Relaxed structures: GaTaO4

In GaTaO4, one Ga atom in 4 was replaced by Ag, Pt or Bi. All runs used one cell of 24 atoms, in which the atoms and the lattice relaxed.

Ag substituting for Ga in GaTaO4 (P2/c), 1 in 4, spin-polarized, relaxed in HSE06:
24
Lattice="-4.5918 0 -5.0426 4.6471 0 -5.0113 4.6194 -5.6328 0.0157" pbc="T T T"
Ga 0.059 -0.921 -8.856
Ta 2.358 -3.826 -8.789
O 5.75 -5.025 -8.059
O 1.295 -2.148 -7.938
O 3.357 -3.374 -7.183
O -1.039 -0.712 -7.223
Ag 4.654 -4.781 -6.268
Ta 2.341 -1.823 -6.306
O -3.534 -0.642 -5.483
O 1.314 -3.469 -5.437
O 5.95 -3.374 -5.353
O 1.108 -0.712 -5.344
O 8.202 -4.963 -4.605
O 3.387 -2.177 -4.643
O -1.226 -2.148 -4.629
O 3.558 -5.025 -4.477
Ta 2.33 -3.773 -3.762
Ga 0.01 -0.921 -3.711
O 5.697 -4.963 -2.888
O 1.274 -2.177 -2.881
O 3.347 -3.469 -2.088
O -1.044 -0.642 -2.073
Ga 4.626 -4.705 -1.241
Ta 2.32 -1.823 -1.218

Ag substituting for Ga in GaTaO4 (P2/c), 1 in 4, spin-polarized, relaxed in PBEsol:
24
Lattice="-4.5848 0 -5.0454 4.6445 0 -5.0181 4.6146 -5.6428 0.0136" pbc="T T T"
Ga 0.062 -0.921 -8.869
Ta 2.36 -3.828 -8.799
O 5.75 -5.041 -8.078
O 1.292 -2.156 -7.949
O 3.367 -3.37 -7.193
O -1.04 -0.718 -7.24
Ag 4.652 -4.785 -6.276
Ta 2.336 -1.83 -6.312
O -3.524 -0.635 -5.488
O 1.312 -3.473 -5.446
O 5.937 -3.37 -5.359
O 1.115 -0.718 -5.339
O 3.394 -2.186 -4.65
O 8.192 -4.975 -4.616
O -1.217 -2.156 -4.63
O 3.554 -5.041 -4.474
Ta 2.33 -3.774 -3.767
Ga 0.012 -0.921 -3.711
O 5.696 -4.975 -2.89
O 1.266 -2.186 -2.884
O 3.348 -3.473 -2.088
O -1.045 -0.635 -2.073
Ga 4.622 -4.716 -1.244
Ta 2.323 -1.83 -1.222

Ag substituting for Ga in GaTaO4 (P2/c), 1 in 4, spin-polarized, relaxed in r2SCAN:
24
Lattice="-4.5865 0 -5.0465 4.6484 0 -5.0212 4.6174 -5.642 0.0126" pbc="T T T"
Ga 0.065 -0.923 -8.872
Ta 2.363 -3.836 -8.803
O 5.756 -5.042 -8.084
O 1.292 -2.15 -7.951
O 3.365 -3.37 -7.2
O -1.04 -0.717 -7.246
Ag 4.656 -4.783 -6.28
Ta 2.34 -1.823 -6.317
O -3.528 -0.637 -5.489
O 1.313 -3.477 -5.449
O 5.947 -3.37 -5.359
O 1.117 -0.717 -5.339
O 3.398 -2.183 -4.654
O 8.201 -4.976 -4.62
O -1.215 -2.15 -4.633
O 3.557 -5.042 -4.475
Ta 2.332 -3.778 -3.769
Ga 0.013 -0.923 -3.713
O 5.698 -4.976 -2.893
O 1.266 -2.183 -2.885
O 3.351 -3.477 -2.089
O -1.043 -0.637 -2.075
Ga 4.625 -4.714 -1.246
Ta 2.324 -1.823 -1.221

Ag substituting for Ga in GaTaO4 (P2/c), 1 in 4, spin-polarized, relaxed in r2SCAN+D3(BJ):
24
Lattice="-4.5722 0 -5.0322 4.6397 0 -5.0122 4.606 -5.6267 0.01" pbc="T T T"
Ga 0.069 -0.921 -8.853
Ta 2.362 -3.829 -8.784
O 5.747 -5.032 -8.065
O 1.29 -2.147 -7.935
O 3.364 -3.359 -7.185
O -1.034 -0.711 -7.232
Ag 4.648 -4.768 -6.268
Ta 2.336 -1.815 -6.304
O -3.515 -0.631 -5.472
O 1.31 -3.465 -5.438
O 5.932 -3.359 -5.351
O 1.119 -0.711 -5.323
O 8.183 -4.966 -4.617
O 3.395 -2.18 -4.645
O -1.206 -2.147 -4.621
O 3.549 -5.032 -4.471
Ta 2.328 -3.769 -3.762
Ga 0.015 -0.921 -3.703
O 5.686 -4.966 -2.887
O 1.262 -2.18 -2.879
O 3.347 -3.465 -2.085
O -1.041 -0.631 -2.071
Ga 4.614 -4.7 -1.246
Ta 2.321 -1.815 -1.219

Pt substituting for Ga in GaTaO4 (P2/c), 1 in 4, spin-polarized, relaxed in HSE06:
24
Lattice="-4.6055 0 -5.0449 4.6029 0 -4.9621 4.6042 -5.6568 0.0414" pbc="T T T"
Ga -0.009 -0.935 -8.812
Ta 2.3 -3.83 -8.735
O 5.641 -4.991 -7.906
O 1.242 -2.147 -7.891
O -1.083 -0.732 -7.196
O 3.312 -3.397 -7.129
Ta 2.301 -1.844 -6.268
Pt 4.603 -4.835 -6.213
O -3.55 -0.637 -5.456
O 1.274 -3.493 -5.393
O 5.893 -3.397 -5.297
O 1.08 -0.732 -5.313
O 3.346 -2.193 -4.598
O -1.245 -2.147 -4.617
O 3.564 -4.991 -4.52
O 8.148 -4.986 -4.538
Ta 2.301 -3.778 -3.732
Ga 0.005 -0.935 -3.697
O 1.257 -2.193 -2.866
O 5.662 -4.986 -2.843
O 3.328 -3.493 -2.07
O -1.056 -0.637 -2.091
Ga 4.604 -4.729 -1.209
Ta 2.301 -1.844 -1.195

Pt substituting for Ga in GaTaO4 (P2/c), 1 in 4, spin-polarized, relaxed in PBEsol:
24
Lattice="-4.573 0 -5.0474 4.5995 0 -4.991 4.5862 -5.6403 0.0282" pbc="T T T"
Ta 2.316 -3.802 -8.77
Ga 0.016 -0.916 -8.84
O 5.645 -4.993 -7.961
O 1.25 -2.15 -7.927
O -1.06 -0.699 -7.191
O 3.362 -3.4 -7.149
Ta 2.313 -1.855 -6.295
Pt 4.603 -4.826 -6.246
O -3.519 -0.634 -5.464
O 1.281 -3.478 -5.425
O 1.093 -0.699 -5.358
O 5.843 -3.4 -5.342
O 8.121 -4.974 -4.579
O 3.349 -2.184 -4.61
O -1.217 -2.15 -4.621
O 3.561 -4.993 -4.531
Ta 2.303 -3.763 -3.75
Ga 0.017 -0.916 -3.708
O 5.657 -4.974 -2.866
O 1.257 -2.184 -2.89
O 3.325 -3.478 -2.076
O -1.047 -0.634 -2.093
Ga 4.59 -4.729 -1.227
Ta 2.293 -1.855 -1.206

Pt substituting for Ga in GaTaO4 (P2/c), 1 in 4, spin-polarized, relaxed in r2SCAN:
24
Lattice="-4.5939 0 -5.0491 4.603 0 -4.9769 4.5984 -5.6612 0.0361" pbc="T T T"
Ta 2.307 -3.835 -8.755
Ga 0.002 -0.932 -8.832
O 5.643 -5.003 -7.937
O 1.241 -2.147 -7.91
O -1.077 -0.731 -7.213
O 3.327 -3.397 -7.148
Ta 2.304 -1.845 -6.285
Pt 4.604 -4.84 -6.23
O -3.538 -0.631 -5.462
O 1.274 -3.498 -5.41
O 5.881 -3.397 -5.313
O 1.088 -0.731 -5.319
O 8.141 -4.994 -4.559
O 3.355 -2.196 -4.608
O -1.23 -2.147 -4.622
O 3.565 -5.003 -4.523
Ta 2.303 -3.776 -3.742
Ga 0.009 -0.932 -3.701
O 5.662 -4.994 -2.852
O 1.25 -2.196 -2.875
O 3.331 -3.498 -2.073
O -1.054 -0.631 -2.093
Ga 4.6 -4.736 -1.217
Ta 2.301 -1.845 -1.198

Pt substituting for Ga in GaTaO4 (P2/c), 1 in 4, spin-polarized, relaxed in r2SCAN+D3(BJ):
24
Lattice="-4.5775 0 -5.0364 4.5938 0 -4.9709 4.5856 -5.6465 0.0327" pbc="T T T"
Ga 0.009 -0.928 -8.817
Ta 2.307 -3.826 -8.74
O 5.633 -4.993 -7.926
O 1.24 -2.144 -7.898
O -1.07 -0.727 -7.202
O 3.328 -3.386 -7.136
Ta 2.302 -1.839 -6.275
Pt 4.596 -4.827 -6.222
O 1.272 -3.487 -5.403
O -3.522 -0.625 -5.449
O 5.864 -3.386 -5.308
O 1.09 -0.727 -5.308
O 8.12 -4.986 -4.559
O 3.352 -2.192 -4.602
O -1.22 -2.144 -4.611
O 3.558 -4.993 -4.518
Ta 2.299 -3.767 -3.736
Ga 0.011 -0.928 -3.692
O 1.246 -2.192 -2.871
O 5.649 -4.986 -2.849
O 3.326 -3.487 -2.07
O -1.051 -0.625 -2.09
Ga 4.588 -4.724 -1.218
Ta 2.296 -1.839 -1.197

Bi substituting for Ga in GaTaO4 (P2/c), 1 in 4, relaxed in HSE06:
24
Lattice="-4.739 0 -5.1602 4.6715 0 -5.0142 4.7052 -5.6926 0.073" pbc="T T T"
Ga -0.032 -0.98 -9.022
Ta 2.294 -3.842 -8.866
O 5.767 -5.114 -8.217
O 1.201 -2.131 -7.993
O -1.159 -0.77 -7.393
O 3.267 -3.319 -7.316
Bi 4.663 -4.695 -6.286
Ta 2.25 -1.838 -6.345
O -3.663 -0.666 -5.646
O 1.317 -3.534 -5.495
O 6.059 -3.319 -5.256
O 1.075 -0.77 -5.325
O 3.409 -2.256 -4.714
O -1.285 -2.131 -4.725
O 8.295 -4.988 -4.56
O 3.559 -5.114 -4.355
Ta 2.327 -3.814 -3.779
Ga -0.053 -0.98 -3.696
O 5.77 -4.988 -2.852
O 1.246 -2.256 -2.844
O 3.337 -3.534 -2.063
O -1.093 -0.666 -2.058
Ga 4.697 -4.765 -1.199
Ta 2.405 -1.838 -1.213

Bi substituting for Ga in GaTaO4 (P2/c), 1 in 4, relaxed in PBEsol:
24
Lattice="-4.7295 0 -5.1576 4.6724 0 -5.0212 4.7009 -5.694 0.0682" pbc="T T T"
Ga -0.026 -0.978 -9.033
Ta 2.301 -3.841 -8.872
O 5.769 -5.123 -8.232
O 1.204 -2.138 -8.001
O -1.155 -0.77 -7.407
O 3.283 -3.312 -7.322
Ta 2.251 -1.839 -6.351
Bi 4.665 -4.701 -6.294
O -3.65 -0.657 -5.65
O 1.317 -3.533 -5.501
O 6.048 -3.312 -5.265
O 1.083 -0.77 -5.316
O 3.416 -2.263 -4.721
O -1.275 -2.138 -4.722
O 8.289 -4.994 -4.571
O 3.562 -5.123 -4.355
Ta 2.329 -3.807 -3.783
Ga -0.045 -0.978 -3.69
O 5.771 -4.994 -2.858
O 1.242 -2.263 -2.845
O 3.341 -3.533 -2.065
O -1.093 -0.657 -2.052
Ga 4.694 -4.763 -1.204
Ta 2.407 -1.839 -1.214

Bi substituting for Ga in GaTaO4 (P2/c), 1 in 4, relaxed in r2SCAN:
24
Lattice="-4.7304 0 -5.1603 4.6739 0 -5.0243 4.7021 -5.6947 0.068" pbc="T T T"
Ga -0.026 -0.98 -9.035
Ta 2.302 -3.851 -8.878
O 5.772 -5.123 -8.233
O 1.199 -2.133 -8.004
O -1.155 -0.767 -7.409
O 3.276 -3.315 -7.33
Ta 2.251 -1.834 -6.356
Bi 4.667 -4.692 -6.297
O -3.653 -0.66 -5.649
O 1.316 -3.537 -5.505
O 6.058 -3.315 -5.265
O 1.084 -0.767 -5.322
O 3.418 -2.259 -4.723
O -1.27 -2.133 -4.727
O 8.294 -4.998 -4.575
O 3.562 -5.123 -4.362
Ta 2.33 -3.815 -3.785
Ga -0.045 -0.98 -3.696
O 5.77 -4.998 -2.859
O 1.241 -2.259 -2.848
O 3.344 -3.537 -2.065
O -1.092 -0.66 -2.058
Ga 4.695 -4.766 -1.205
Ta 2.408 -1.834 -1.214

Bi substituting for Ga in GaTaO4 (P2/c), 1 in 4, relaxed in r2SCAN+D3(BJ):
24
Lattice="-4.7169 0 -5.1471 4.6651 0 -5.0157 4.691 -5.677 0.0657" pbc="T T T"
Ga -0.024 -0.977 -9.018
Ta 2.3 -3.843 -8.86
O 5.764 -5.113 -8.215
O 1.195 -2.13 -7.989
O -1.151 -0.76 -7.398
O 3.274 -3.301 -7.317
Bi 4.659 -4.674 -6.286
Ta 2.246 -1.825 -6.346
O -3.64 -0.653 -5.635
O 1.311 -3.525 -5.495
O 6.044 -3.301 -5.255
O 1.086 -0.76 -5.306
O 3.415 -2.255 -4.716
O -1.26 -2.13 -4.715
O 8.278 -4.988 -4.57
O 3.554 -5.113 -4.357
Ta 2.326 -3.804 -3.778
Ga -0.041 -0.977 -3.685
O 5.756 -4.988 -2.855
O 1.237 -2.255 -2.841
O 3.341 -3.525 -2.062
O -1.09 -0.653 -2.053
Ga 4.685 -4.749 -1.205
Ta 2.406 -1.825 -1.211
